Relaxed point defects in KLuTe2 (R-3m)

Each is one defect in a periodic cell, named by the atoms that it adds and removes. Nearby atoms may have rearranged, and its site needn't be the most stable one. Unless it was free, the lattice is the bulk crystal's, which may come from another functional.

K in place of one Te atom (K13Lu12Te23, charge +2, atomic moments summing to 0.4 μB), loosely relaxed in r2SCAN:
48
Lattice="-8.8314 2.5494 -8.1609 -2.2078 -8.9229 -8.1609 -11.0392 1.2747 8.1609" pbc="T T T"
Lu -11.022 -3.436 -12.644
Te -13.127 -2.62 -10.614
Te -8.968 -2.623 -10.575
Te -6.746 -6.412 -10.533
K -11.204 -5.608 -10.006
K -17.682 -5.101 -8.164
K -4.423 -5.13 -8.186
K -6.634 -1.3 -8.184
K -11.042 -1.25 -8.162
K -8.556 -5.008 -7.953
K -13.576 -4.949 -7.913
Te -8.808 -7.669 -5.767
Te -11.043 -3.846 -5.812
Te -13.323 -0.074 -5.827
Te -8.818 -0.058 -5.802
Te -4.319 -7.7 -5.705
Te -19.928 -3.859 -5.697
Te -15.563 -3.796 -5.668
Te -6.528 -3.808 -5.706
Lu -11.139 1.083 -4.273
Lu -6.554 1.136 -4.199
Lu -11.027 -6.375 -4.103
Lu -6.59 -6.388 -4.097
Lu -13.265 -2.586 -4.057
Lu -8.815 -2.588 -4.091
Lu -15.45 1.256 -4.065
Lu -15.469 -6.37 -4.05
Lu -17.711 -2.554 -4.007
Lu -4.404 -2.499 -4.044
Te -13.241 -5.108 -2.402
Te -8.804 -5.13 -2.421
Te -15.454 -1.279 -2.382
Te -11.004 -1.276 -2.429
Te -6.621 -1.284 -2.391
Te -2.186 -1.273 -2.398
Te -17.633 2.542 -2.402
Te -13.092 2.546 -2.436
K -13.217 0.102 -0.111
K -11.004 -3.858 -0.024
K -6.651 -3.866 -0.037
K -4.378 -0.01 0.019
K -19.843 3.806 -0.011
K -8.813 -0.178 0.065
Te -13.222 -2.297 2.22
Te -15.411 1.252 2.362
Te -11.04 1.295 2.378
Te -8.834 -2.592 2.45
Lu -10.998 -1.213 4.085

K in place of one Lu atom (K13Lu11Te24, charge -2), relaxed in r2SCAN:
48
Lattice="-8.8314 2.5494 -8.1609 -2.2078 -8.9229 -8.1609 -11.0392 1.2747 8.1609" pbc="T T T"
Lu -11.035 -3.83 -12.244
Te -6.661 -6.366 -10.577
Te -13.2 -2.55 -10.563
Te -8.839 -2.588 -10.577
Te -11.041 -6.377 -10.548
K -17.684 -5.094 -8.22
K -11.005 -1.183 -8.204
K -13.222 -5.107 -8.108
K -8.871 -5.126 -8.111
K -4.51 -5.08 -8.126
K -6.653 -1.369 -8.124
K -15.348 -1.216 -8.12
Te -8.621 -7.752 -5.863
Te -11.021 -3.596 -5.864
Te -4.378 -7.661 -5.753
Te -19.864 -3.822 -5.778
Te -15.47 -3.819 -5.794
Te -8.824 0.034 -5.753
Te -6.631 -3.83 -5.739
Te -13.23 0.005 -5.728
Lu -15.424 -6.36 -4.103
K -11.038 -6.376 -4.083
Lu -6.647 -6.387 -4.062
Lu -17.664 -2.553 -4.091
Lu -13.225 -2.586 -4.085
Lu -8.854 -2.566 -4.061
Lu -4.415 -2.55 -4.082
Lu -15.47 1.305 -4.087
Lu -11.032 1.275 -4.076
Lu -6.629 1.279 -4.084
Te -15.464 -1.281 -2.441
Te -11.038 -1.26 -2.375
Te -2.199 -1.271 -2.428
Te -6.598 -1.237 -2.4
Te -13.23 2.54 -2.376
Te -13.45 -4.997 -2.302
Te -8.624 -4.979 -2.29
Te -17.67 2.316 -2.304
K -13.203 -7.626 -0.056
K -11.043 -3.849 -0.06
K -13.35 -0.061 -0.048
K -4.316 -0.02 -0.041
K -8.825 0.021 0.052
Te -11.244 1.152 2.284
Te -13.266 -2.588 2.396
Te -8.833 -2.569 2.367
Te -15.496 1.275 2.399
Lu -11.01 -1.258 4.058

Lu in place of one Te atom (K12Lu13Te23, charge +1, atomic moments summing to 1.3 μB), relaxed in r2SCAN:
48
Lattice="-8.8314 2.5494 -8.1609 -2.2078 -8.9229 -8.1609 -11.0392 1.2747 8.1609" pbc="T T T"
K -11.04 -6.376 -16.278
Te -13.123 -5.165 -13.698
Lu -11.014 -3.343 -12.294
Lu -11.073 -6.391 -11.45
Te -6.541 -6.389 -10.497
Te -13.255 -2.493 -10.535
Te -8.805 -2.47 -10.501
K -8.841 -5.104 -8.164
K -17.732 -5.071 -8.124
K -13.267 -5.069 -8.148
K -4.377 -5.113 -8.107
K -11.005 -1.231 -8.111
K -6.617 -1.237 -8.108
Te -13.488 -0.139 -5.906
Te -8.809 -7.659 -5.769
Te -11.036 -3.799 -5.767
Te -6.625 -3.826 -5.762
Te -15.511 -3.859 -5.749
Te -19.966 -3.882 -5.524
Te -8.827 0.138 -5.532
Lu -11.484 1.018 -4.205
Lu -15.371 -6.388 -4.07
Lu -11.014 -6.36 -4.11
Lu -6.622 -6.372 -4.074
Lu -13.304 -2.623 -4.079
Lu -8.828 -2.553 -4.072
Lu -4.407 -2.546 -4.076
Lu -6.192 1.054 -4.127
Lu -15.544 1.261 -4.076
Lu -17.667 -2.553 -4.014
Te -13.219 -5.118 -2.379
Te -8.844 -5.108 -2.411
Te -15.457 -1.278 -2.375
Te -11.065 -1.34 -2.406
Te -6.577 -1.314 -2.371
Te -2.196 -1.271 -2.392
Te -17.665 2.581 -2.381
Te -13.315 2.561 -2.406
K -13.15 0.056 -0.13
K -11.046 -3.901 0.037
K -6.753 -3.903 -0.049
K -8.817 -0.035 0.01
K -4.359 0.006 0.051
Te -13.209 -2.338 2.264
Te -15.254 1.2 2.267
Te -8.884 -2.582 2.412
Te -10.99 1.304 2.377
Lu -11.006 -1.197 4.087

Lu in place of one Te atom (K12Lu13Te23, charge +3, atomic moments summing to 0.9 μB), loosely relaxed in r2SCAN:
48
Lattice="-8.8314 2.5494 -8.1609 -2.2078 -8.9229 -8.1609 -11.0392 1.2747 8.1609" pbc="T T T"
Lu -10.912 -3.217 -12.342
Lu -11.243 -6.326 -11.811
Te -13.185 -2.585 -10.561
Te -6.546 -6.383 -10.473
Te -8.793 -2.465 -10.483
K -8.82 2.54 -8.156
K -17.692 -5.101 -8.133
K -8.802 -5.093 -8.127
K -13.307 -5.033 -8.064
K -11.015 -1.244 -8.127
Te -13.546 -0.195 -5.94
Te -8.8 -7.662 -5.761
Te -11.025 -3.797 -5.76
Te -15.538 -3.862 -5.728
Te -6.608 -3.815 -5.739
Te -4.32 -7.709 -5.572
Te -20.008 -3.906 -5.466
Te -8.842 0.161 -5.496
Lu -11.592 0.879 -4.3
Lu -11.018 -6.364 -4.106
Lu -6.669 -6.339 -4.062
Lu -13.321 -2.676 -4.062
Lu -6.168 1.063 -4.067
Lu -15.569 1.261 -4.072
Lu -15.357 -6.388 -4.042
Lu -8.824 -2.599 -4.045
Lu -17.632 -2.533 -3.971
Lu -4.403 -2.54 -4.041
Te -13.19 2.535 -2.45
Te -13.21 -5.125 -2.358
Te -8.853 -5.124 -2.388
Te -15.434 -1.263 -2.364
Te -11.062 -1.305 -2.413
Te -6.593 -1.308 -2.352
Te -2.188 -1.275 -2.375
Te -17.635 2.586 -2.358
K -6.757 -3.937 -0.079
K -13.159 0.089 -0.124
K -11.044 -3.875 0.03
K -15.414 -3.801 0.033
K -4.379 -0.01 0.03
K -8.804 -0.072 0.054
K -17.632 0.031 0.051
Te -13.201 -2.275 2.261
Te -15.278 1.209 2.316
Te -8.886 -2.596 2.425
Te -10.986 1.312 2.377
Lu -10.971 -1.156 4.111

Lu in place of one Te atom (K12Lu13Te23, charge +5), loosely relaxed in r2SCAN:
48
Lattice="-8.8314 2.5494 -8.1609 -2.2078 -8.9229 -8.1609 -11.0392 1.2747 8.1609" pbc="T T T"
Te -13.133 -5.158 -13.722
Lu -10.975 -3.113 -12.341
Lu -11.128 -6.404 -12.218
Te -6.602 -6.398 -10.47
Te -13.213 -2.602 -10.549
Te -8.841 -2.512 -10.475
K -17.647 -5.125 -8.158
K -11.063 -1.257 -8.146
K -13.362 -5.01 -8.007
K -8.742 -5.047 -8.03
Te -13.589 -0.202 -5.949
Te -8.8 -7.662 -5.758
Te -11.032 -3.79 -5.756
Te -15.567 -3.861 -5.689
Te -6.588 -3.803 -5.701
Te -8.826 0.137 -5.536
Te -20.013 -3.909 -5.414
Lu -11.695 0.881 -4.298
Lu -5.99 0.97 -4.161
Lu -11.034 -6.372 -4.104
Lu -13.324 -2.676 -4.059
Lu -15.595 1.269 -4.064
Lu -15.311 -6.377 -4.01
Lu -6.727 -6.328 -4.041
Lu -8.842 -2.669 -4.028
Lu -4.402 -2.542 -4
Lu -17.571 -2.495 -3.901
Te -8.88 -5.136 -2.362
Te -2.199 -1.273 -2.361
Te -11.018 -1.248 -2.437
Te -6.644 -1.234 -2.375
Te -13.191 2.552 -2.449
Te -13.195 -5.105 -2.336
Te -15.401 -1.241 -2.33
Te -17.635 2.59 -2.338
K -6.798 -3.929 -0.071
K -13.092 0.098 -0.15
K -15.42 -3.785 0.019
K -11.05 -3.811 0.007
K -17.618 0.01 0.023
K -4.41 -0.031 0.017
K -8.817 -0.143 0.15
Te -13.21 -2.236 2.267
Te -15.177 1.155 2.276
Te -10.991 1.307 2.391
Te -8.911 -2.627 2.468
Lu -10.965 -1.144 4.142
K -11.033 1.272 8.116

Lu in place of one Te atom (K12Lu13Te23, charge -1), relaxed in r2SCAN:
48
Lattice="-8.8314 2.5494 -8.1609 -2.2078 -8.9229 -8.1609 -11.0392 1.2747 8.1609" pbc="T T T"
K -11.031 -6.368 -16.283
Te -13.112 -5.139 -13.704
Lu -11.067 -3.304 -12.267
Lu -10.962 -6.329 -11.548
Te -6.557 -6.384 -10.49
Te -13.289 -2.479 -10.5
Te -8.809 -2.486 -10.49
K -13.276 -5.087 -8.172
K -17.735 -5.071 -8.117
K -8.813 -5.089 -8.138
K -4.384 -5.098 -8.111
K -11.007 -1.233 -8.105
K -6.611 -1.246 -8.109
Te -13.451 -0.118 -5.858
Te -8.829 -7.657 -5.779
Te -15.5 -3.849 -5.764
Te -11.047 -3.816 -5.78
Te -6.643 -3.836 -5.76
Te -19.963 -3.881 -5.506
Te -8.797 0.133 -5.542
Lu -11.429 1.043 -4.176
Lu -15.4 -6.376 -4.085
Lu -11.027 -6.365 -4.095
Lu -6.62 -6.382 -4.072
Lu -13.304 -2.627 -4.076
Lu -8.837 -2.546 -4.073
Lu -4.397 -2.54 -4.079
Lu -6.187 0.985 -4.103
Lu -15.548 1.266 -4.073
Lu -17.688 -2.564 -4.04
Te -13.231 -5.122 -2.369
Te -8.845 -5.108 -2.4
Te -11.067 -1.35 -2.402
Te -15.467 -1.281 -2.38
Te -2.19 -1.264 -2.392
Te -17.675 2.574 -2.37
Te -13.322 2.56 -2.405
Te -6.584 -1.352 -2.338
K -13.16 0.049 -0.148
K -11.046 -3.904 0.046
K -6.746 -3.899 -0.015
K -8.832 -0.037 -0.01
K -4.363 0.008 0.055
Te -13.207 -2.334 2.23
Te -15.247 1.199 2.228
Te -8.873 -2.576 2.401
Te -11.003 1.294 2.364
Lu -11.012 -1.226 4.077

Lu in place of one Te atom (K12Lu13Te23, charge +2, atomic moments summing to 0.7 μB), loosely relaxed in r2SCAN:
48
Lattice="-8.8314 2.5494 -8.1609 -2.2078 -8.9229 -8.1609 -11.0392 1.2747 8.1609" pbc="T T T"
Te -13.121 -5.189 -13.695
Lu -10.955 -3.33 -12.328
Lu -11.154 -6.396 -11.479
Te -13.217 -2.54 -10.554
Te -6.55 -6.382 -10.494
Te -8.798 -2.476 -10.502
K -17.719 -5.075 -8.131
K -13.302 -5.052 -8.101
K -8.816 -5.091 -8.142
K -4.379 -5.102 -8.123
K -11.005 -1.239 -8.124
K -6.611 -1.241 -8.12
K -8.831 2.542 -8.138
Te -13.499 -0.152 -5.905
Te -8.804 -7.658 -5.768
Te -11.031 -3.797 -5.765
Te -6.611 -3.818 -5.756
Te -15.519 -3.85 -5.742
Te -19.984 -3.891 -5.542
Te -8.847 0.15 -5.522
Lu -11.53 0.969 -4.249
Lu -15.369 -6.385 -4.058
Lu -11.014 -6.36 -4.107
Lu -6.64 -6.357 -4.07
Lu -13.308 -2.644 -4.067
Lu -8.821 -2.575 -4.062
Lu -4.401 -2.541 -4.055
Lu -6.184 1.093 -4.135
Lu -15.561 1.266 -4.069
Lu -17.659 -2.549 -4.01
Te -13.217 -5.121 -2.37
Te -8.842 -5.111 -2.4
Te -15.454 -1.275 -2.374
Te -11.061 -1.315 -2.416
Te -6.592 -1.278 -2.376
Te -2.191 -1.271 -2.385
Te -13.269 2.546 -2.426
Te -17.658 2.583 -2.373
K -6.738 -3.901 -0.065
K -13.157 0.063 -0.127
K -11.04 -3.892 0.03
K -8.822 -0.064 0.045
K -4.365 0.006 0.039
Te -13.209 -2.328 2.27
Te -15.264 1.204 2.284
Te -8.878 -2.592 2.415
Te -10.991 1.307 2.381
Lu -10.994 -1.188 4.095

Lu in place of one Te atom (K12Lu13Te23, charge +4, atomic moments summing to 0.3 μB), loosely relaxed in r2SCAN:
48
Lattice="-8.8314 2.5494 -8.1609 -2.2078 -8.9229 -8.1609 -11.0392 1.2747 8.1609" pbc="T T T"
Te -13.12 -5.166 -13.667
Lu -10.986 -3.138 -12.32
Lu -11.093 -6.38 -12.038
Te -6.581 -6.39 -10.496
Te -13.227 -2.556 -10.544
Te -8.819 -2.498 -10.501
K -17.68 -5.1 -8.139
K -13.273 -5.07 -8.108
K -8.83 -5.097 -8.119
K -11.038 -1.251 -8.133
Te -13.523 -0.165 -5.911
Te -8.803 -7.656 -5.762
Te -11.029 -3.796 -5.758
Te -15.528 -3.864 -5.73
Te -6.62 -3.821 -5.727
Te -8.827 0.15 -5.484
Te -20.002 -3.901 -5.444
Lu -11.649 0.909 -4.184
Lu -11.026 -6.37 -4.103
Lu -13.316 -2.675 -4.066
Lu -6.018 0.972 -4.148
Lu -15.589 1.274 -4.072
Lu -15.32 -6.377 -4.031
Lu -6.709 -6.337 -4.041
Lu -8.842 -2.645 -4.028
Lu -4.419 -2.551 -4.021
Lu -17.581 -2.502 -3.963
Te -8.867 -5.126 -2.362
Te -15.422 -1.255 -2.352
Te -11.056 -1.323 -2.405
Te -6.612 -1.268 -2.371
Te -2.202 -1.275 -2.378
Te -13.282 2.559 -2.417
Te -13.205 -5.117 -2.342
Te -17.651 2.587 -2.344
K -13.116 0.085 -0.141
K -11.045 -3.85 0.026
K -6.762 -3.914 -0.047
K -15.434 -3.798 0.024
K -17.633 0.005 0.027
K -8.824 -0.04 0.05
K -4.391 -0.013 0.031
K -0.009 -0.01 -0.015
Te -13.214 -2.263 2.266
Te -15.202 1.165 2.275
Te -8.897 -2.595 2.429
Te -10.99 1.307 2.386
Lu -10.968 -1.151 4.122

Lu in place of one K atom (K11Lu13Te24, charge +2), relaxed in r2SCAN:
48
Lattice="-8.8314 2.5494 -8.1609 -2.2078 -8.9229 -8.1609 -11.0392 1.2747 8.1609" pbc="T T T"
Lu -11.035 -3.822 -12.338
Te -11.036 -6.374 -10.688
Te -6.696 -6.347 -10.61
Te -13.243 -2.604 -10.635
Te -8.845 -2.627 -10.608
K -17.519 -5.105 -8.159
K -13.222 -5.144 -8.162
K -8.885 -5.132 -8.16
K -4.461 -5.023 -8.164
K -11.109 -1.404 -8.167
K -6.579 -1.354 -8.162
Te -4.301 -7.722 -6.048
Te -19.986 -3.894 -6.044
Te -8.839 0.135 -6.046
Te -6.632 -3.83 -5.784
Te -13.285 -0.02 -5.752
Te -8.892 -7.666 -5.685
Te -15.41 -3.855 -5.688
Te -11.086 -3.871 -5.686
Lu -11.022 1.284 -4.188
Lu -6.62 1.275 -4.176
Lu -6.649 -6.362 -4.121
Lu -8.834 -2.582 -4.121
Lu -4.451 -2.571 -4.071
Lu -17.631 -2.531 -4.096
Lu -15.46 -6.376 -3.987
Lu -11.056 -6.385 -3.976
Lu -13.245 -2.517 -4.045
Lu -15.431 1.261 -4.042
Te -10.993 -1.23 -2.478
Te -6.671 -1.247 -2.474
Te -13.187 2.564 -2.479
Te -8.795 -5.082 -2.412
Te -15.449 -1.272 -2.381
Te -13.24 -5.237 -2.119
Te -2.092 -1.208 -2.118
Te -17.779 2.621 -2.117
K -6.625 -3.826 -0.001
K -10.969 -3.699 0.002
K -13.195 0.03 -0.006
K -8.858 0.043 -0.001
K -4.562 0.003 -0.006
Te -13.234 -2.474 2.445
Te -15.384 1.247 2.445
Te -8.838 -2.497 2.471
Te -11.044 1.271 2.526
Lu -11.045 -1.28 4.174
Lu -11.04 1.274 8.156

Te in place of one Lu atom (K23Lu22Te47, charge +1), loosely relaxed in r2SCAN:
92
Lattice="-13.247 2.5494 -8.1609 -11.0392 -11.4723 0 -13.247 5.0988 8.1609" pbc="T T T"
K -24.282 -8.904 -8.143
Te -26.499 -7.645 -5.765
Te -22.075 -7.641 -5.764
Te -24.289 -3.817 -5.766
Te -19.878 -3.823 -5.766
Te -15.454 -3.829 -5.762
Te -17.67 -0.004 -5.761
Te -13.251 -0.001 -5.765
Lu -28.686 -6.372 -4.079
Lu -24.284 -6.368 -4.091
Lu -19.866 -6.365 -4.084
Lu -15.462 -6.361 -4.079
Lu -26.496 -2.56 -4.096
Lu -22.079 -2.56 -4.086
Lu -17.673 -2.559 -4.085
Lu -13.251 -2.549 -4.079
Lu -19.863 1.27 -4.08
Lu -15.459 1.272 -4.084
Lu -11.048 1.28 -4.088
Te -19.87 -8.921 -2.411
Te -15.467 -8.927 -2.39
Te -30.908 -5.084 -2.39
Te -26.494 -5.093 -2.403
Te -22.082 -5.097 -2.406
Te -17.662 -5.101 -2.402
Te -13.254 -5.102 -2.403
Te -28.696 -1.28 -2.389
Te -24.295 -1.283 -2.393
Te -19.88 -1.274 -2.41
Te -15.461 -1.28 -2.408
Te -11.038 -1.274 -2.405
Te -6.626 -1.27 -2.399
Te -22.077 2.548 -2.408
Te -17.667 2.554 -2.405
Te -13.251 2.554 -2.407
K -22.064 -7.641 -0.029
K -17.662 -7.643 -0.009
K -13.241 -7.644 -0.004
K -8.836 -7.642 -0.002
K -33.101 -3.816 0.03
K -28.7 -3.829 0.006
K -24.289 -3.816 -0.029
K -19.872 -3.824 -0.021
K -15.457 -3.831 -0.009
K -11.047 -3.829 -0.009
K -6.627 -3.833 -0.004
K -30.913 -0.002 0.014
K -26.494 -0.014 0.021
K -22.078 0.002 -0.013
K -17.678 -0.009 -0.041
K -13.251 -0.016 -0.028
K -8.823 -0.002 -0.029
K -4.429 0.001 0.02
K -28.72 3.812 0.02
K -24.274 3.815 0.016
K -19.872 3.824 -0.004
K -15.467 3.83 -0.027
Te -24.292 -6.387 2.43
Te -19.862 -6.371 2.395
Te -15.453 -6.379 2.395
Te -13.246 -2.554 2.395
Te -30.903 -2.548 2.401
Te -26.491 -2.544 2.384
Te -22.095 -2.545 2.383
Te -17.678 -2.535 2.388
Te -8.822 -2.549 2.378
Te -24.289 1.269 2.397
Te -19.869 1.264 2.385
Te -15.447 1.278 2.43
Te -11.048 1.275 2.433
Te -6.624 1.273 2.391
Te -22.081 5.096 2.396
Te -17.667 5.099 2.398
Lu -30.924 -5.091 4.066
Lu -17.649 -5.102 4.065
Lu -26.537 -5.03 4.074
Lu -22.049 -5.047 4.071
Lu -24.301 -1.264 4.091
Lu -19.892 -1.267 4.086
Lu -15.48 -1.334 4.071
Lu -10.998 -1.345 4.072
Te -13.245 2.547 4.076
Lu -8.765 2.55 4.079
Lu -22.096 2.551 4.072
Lu -17.723 2.555 4.082
Te -13.242 0.005 5.722
Te -15.444 3.826 5.723
Te -11.044 3.821 5.723
Te -24.287 -3.825 5.752
Te -19.86 -3.835 5.762
Te -22.086 0.004 5.755
Te -17.667 -0.009 5.752

One K vacancy (K22Lu23Te46, charge -1), relaxed in r2SCAN:
91
Lattice="-13.247 2.5494 -8.1609 -11.0392 -11.4723 0 -13.247 5.0988 8.1609" pbc="T T T"
Te -19.889 -3.832 -5.765
Te -15.459 -3.808 -5.767
Te -17.671 0.004 -5.754
Te -26.486 -7.656 -5.729
Te -22.104 -7.667 -5.73
Te -24.292 -3.834 -5.749
Te -13.254 0.017 -5.726
Lu -28.682 -6.388 -4.073
Lu -24.294 -6.404 -4.078
Lu -19.909 -6.391 -4.081
Lu -15.452 -6.373 -4.096
Lu -26.497 -2.558 -4.078
Lu -22.087 -2.557 -4.079
Lu -17.672 -2.548 -4.091
Lu -13.248 -2.522 -4.076
Lu -19.874 1.28 -4.077
Lu -15.447 1.288 -4.081
Lu -11.065 1.277 -4.074
Te -19.862 -8.934 -2.389
Te -15.444 -8.921 -2.419
Te -30.921 -5.093 -2.403
Te -26.494 -5.089 -2.381
Te -22.089 -5.093 -2.385
Te -17.667 -5.103 -2.414
Te -13.243 -5.112 -2.407
Te -28.702 -1.268 -2.405
Te -24.289 -1.267 -2.401
Te -19.878 -1.275 -2.401
Te -15.474 -1.279 -2.389
Te -11.03 -1.283 -2.373
Te -6.601 -1.275 -2.398
Te -17.676 2.542 -2.38
Te -13.255 2.545 -2.361
Te -22.092 2.562 -2.4
K -22.064 -7.652 -0.002
K -17.643 -7.658 -0.006
K -13.191 -7.746 -0.005
K -8.885 -7.748 0.001
K -11.037 -3.85 0.002
K -33.224 -3.826 0.004
K -28.726 -3.814 -0.004
K -24.284 -3.806 0.001
K -19.863 -3.82 -0.007
K -15.449 -3.845 -0.008
K -6.616 -3.83 -0.002
K -30.914 0.007 0
K -26.494 0.026 -0.003
K -22.084 0.021 0.007
K -17.669 -0.003 0.006
K -13.248 -0.017 -0.001
K -8.806 -0.008 0.004
K -4.308 0.004 -0.002
K -19.89 3.835 0.005
K -15.466 3.828 0.001
K -28.646 3.925 -0.001
K -24.341 3.921 0.006
Te -24.275 -6.368 2.362
Te -19.858 -6.365 2.381
Te -15.443 -6.385 2.399
Te -13.244 -2.558 2.399
Te -8.832 -2.554 2.403
Te -30.929 -2.548 2.397
Te -26.5 -2.54 2.375
Te -22.057 -2.547 2.391
Te -17.654 -2.548 2.399
Te -24.287 1.289 2.406
Te -19.866 1.28 2.412
Te -15.443 1.27 2.383
Te -11.04 1.265 2.382
Te -6.614 1.271 2.404
Te -22.086 5.097 2.419
Te -17.664 5.111 2.387
Lu -26.461 -5.101 4.078
Lu -22.086 -5.115 4.088
Lu -17.66 -5.102 4.075
Lu -24.282 -1.3 4.075
Lu -19.861 -1.273 4.089
Lu -15.445 -1.267 4.073
Lu -11.039 -1.267 4.078
Lu -22.08 2.55 4.097
Lu -17.624 2.567 4.076
Lu -13.24 2.581 4.079
Lu -8.855 2.568 4.073
Lu -19.866 6.373 4.078
Te -24.276 -3.838 5.728
Te -13.243 0.01 5.748
Te -15.43 3.844 5.73
Te -11.049 3.832 5.734
Te -19.861 -3.825 5.755
Te -22.072 -0.014 5.767
Te -17.641 0.009 5.762
